Relaxed structures: Fm-3m KBr(100) on P-3m1 SrMg2Bi2(10-11)

4 cells of KBr(100) on 2 of SrMg2Bi2(10-11), with [011] along [1-210]; the film is strained by +3.6% and −3.2% in the plane and +0.2% along its normal. The learned potential PET-MAD placed the film on the substrate, for up to three pairs of terminations. DFT then relaxed up to 6 Å on each side of the interface, with the rest of the substrate held and the rest of the film rigid, and the same atoms of each slab alone.

The interface (24 Bi, 24 Br, 24 K, 24 Mg and 12 Sr atoms), relaxed in r2SCAN+rVV10:
108
Lattice="4.7958 0 0 0 17.9195 0 0 0 53.76" pbc="T T F"
Mg 2.391 4.413 7.401
Mg 4.789 13.373 7.401
Bi 4.79 5.909 7.691
Bi 2.392 14.869 7.691
Sr 2.394 8.332 8.124
Sr 4.792 17.291 8.124
Bi 2.393 1.739 8.286
Bi 4.791 10.698 8.286
Mg 4.791 3.175 9.169
Mg 2.393 12.134 9.169
Mg 0.001 6.266 10.624
Mg 2.399 15.225 10.624
Bi 2.397 7.78 11.462
Bi 4.795 16.74 11.462
Sr 2.398 1.259 11.763
Sr 0 10.219 11.763
Bi 0 3.685 12.056
Bi 2.398 12.645 12.056
Mg 2.398 5.178 12.837
Mg 0 14.138 12.837
Mg 2.398 8.225 14.368
Mg 0 17.184 14.368
Bi 2.398 0.758 15.15
Bi 0 9.718 15.15
Sr 0 3.184 15.443
Sr 2.398 12.144 15.443
Bi 2.398 5.61 15.736
Bi 0 14.57 15.736
Mg 0 7.103 16.518
Mg 2.398 16.063 16.518
Mg 2.398 1.19 18.049
Mg 0 10.15 18.049
Bi 0 2.683 18.83
Bi 2.398 11.643 18.83
Sr 2.398 5.109 19.123
Sr 0 14.069 19.123
Bi 0 7.535 19.416
Bi 2.398 16.495 19.416
Mg 0 0.069 20.198
Mg 2.398 9.028 20.198
Mg 0 3.115 21.729
Mg 2.398 12.075 21.729
Bi 2.398 4.609 22.51
Bi 0 13.568 22.51
Sr 4.774 7.019 22.843
Sr 2.416 15.979 22.843
Bi 0.05 0.489 23.108
Bi 2.345 9.448 23.107
Mg 2.463 1.993 23.866
Mg 4.727 10.953 23.866
Mg 2.437 5.105 25.386
Mg 4.747 14.065 25.385
Bi 4.763 6.551 26.321
Bi 2.421 15.511 26.32
Sr 0.154 0.002 26.503
Sr 2.232 8.963 26.5
Bi 2.596 2.416 26.749
Bi 4.584 11.376 26.749
Mg 0.226 3.898 27.377
Mg 2.156 12.858 27.377
K 3.558 6.46 29.816
K 3.575 15.432 29.824
Br 1.47 8.754 29.877
Br 0.879 17.715 29.875
Br 0.845 4.146 30.066
Br 1.506 13.108 30.065
K 3.232 1.924 30.153
K 3.914 10.883 30.154
Br 3.546 6.453 33.194
K 1.191 8.676 33.223
Br 3.546 15.417 33.196
K 1.105 17.639 33.225
Br 3.492 1.97 33.324
K 1.109 4.228 33.305
Br 3.599 10.93 33.323
K 1.185 13.189 33.302
K 3.541 1.973 36.532
Br 1.143 4.213 36.532
K 3.541 6.453 36.532
Br 1.143 8.693 36.532
K 3.541 10.933 36.532
Br 1.143 13.173 36.532
K 3.541 15.413 36.532
Br 1.143 17.652 36.532
Br 3.541 1.973 39.811
K 1.143 4.213 39.811
Br 3.541 6.453 39.811
K 1.143 8.693 39.811
Br 3.541 10.933 39.811
K 1.143 13.173 39.811
Br 3.541 15.413 39.811
K 1.143 17.652 39.811
K 3.553 1.981 43.094
Br 1.139 4.211 43.084
K 3.553 6.46 43.094
Br 1.139 8.691 43.084
K 3.553 10.94 43.094
Br 1.139 13.171 43.084
K 3.553 15.42 43.094
Br 1.139 17.651 43.084
K 1.145 4.214 46.349
K 1.145 8.694 46.349
K 1.145 13.174 46.349
K 1.145 17.654 46.349
Br 3.542 1.973 46.366
Br 3.542 6.453 46.366
Br 3.542 10.933 46.366
Br 3.542 15.412 46.366

The strained slab of Fm-3m KBr(100) alone (24 Br and 24 K atoms), relaxed in r2SCAN+rVV10:
48
Lattice="4.7958 0 0 0 17.9195 0 0 0 30.24" pbc="T T F"
Br 1.124 4.216 6.928
Br 1.122 8.699 6.927
Br 1.123 13.176 6.927
Br 1.126 17.659 6.927
K 3.517 1.978 6.96
K 3.522 6.457 6.957
K 3.531 10.937 6.959
K 3.524 15.416 6.956
Br 3.523 1.975 10.211
K 1.125 4.215 10.199
Br 3.518 6.453 10.211
K 1.119 8.692 10.198
Br 3.517 10.935 10.212
K 1.12 13.175 10.198
Br 3.52 15.413 10.212
K 1.127 17.652 10.198
K 3.518 1.974 13.48
Br 1.12 4.214 13.48
K 3.518 6.454 13.48
Br 1.12 8.694 13.48
K 3.518 10.934 13.48
Br 1.12 13.174 13.48
K 3.518 15.414 13.48
Br 1.12 17.653 13.48
Br 3.518 1.974 16.758
K 1.12 4.214 16.758
Br 3.518 6.454 16.758
K 1.12 8.694 16.758
Br 3.518 10.934 16.758
K 1.12 13.174 16.758
Br 3.518 15.414 16.758
K 1.12 17.653 16.758
K 3.53 1.982 20.041
Br 1.115 4.212 20.031
K 3.53 6.461 20.041
Br 1.115 8.692 20.031
K 3.53 10.941 20.041
Br 1.115 13.172 20.031
K 3.53 15.421 20.041
Br 1.115 17.652 20.031
Br 3.518 1.974 23.314
K 1.121 4.215 23.296
Br 3.518 6.454 23.314
K 1.121 8.695 23.296
Br 3.518 10.933 23.314
K 1.121 13.175 23.296
Br 3.518 15.413 23.314
K 1.121 17.655 23.296
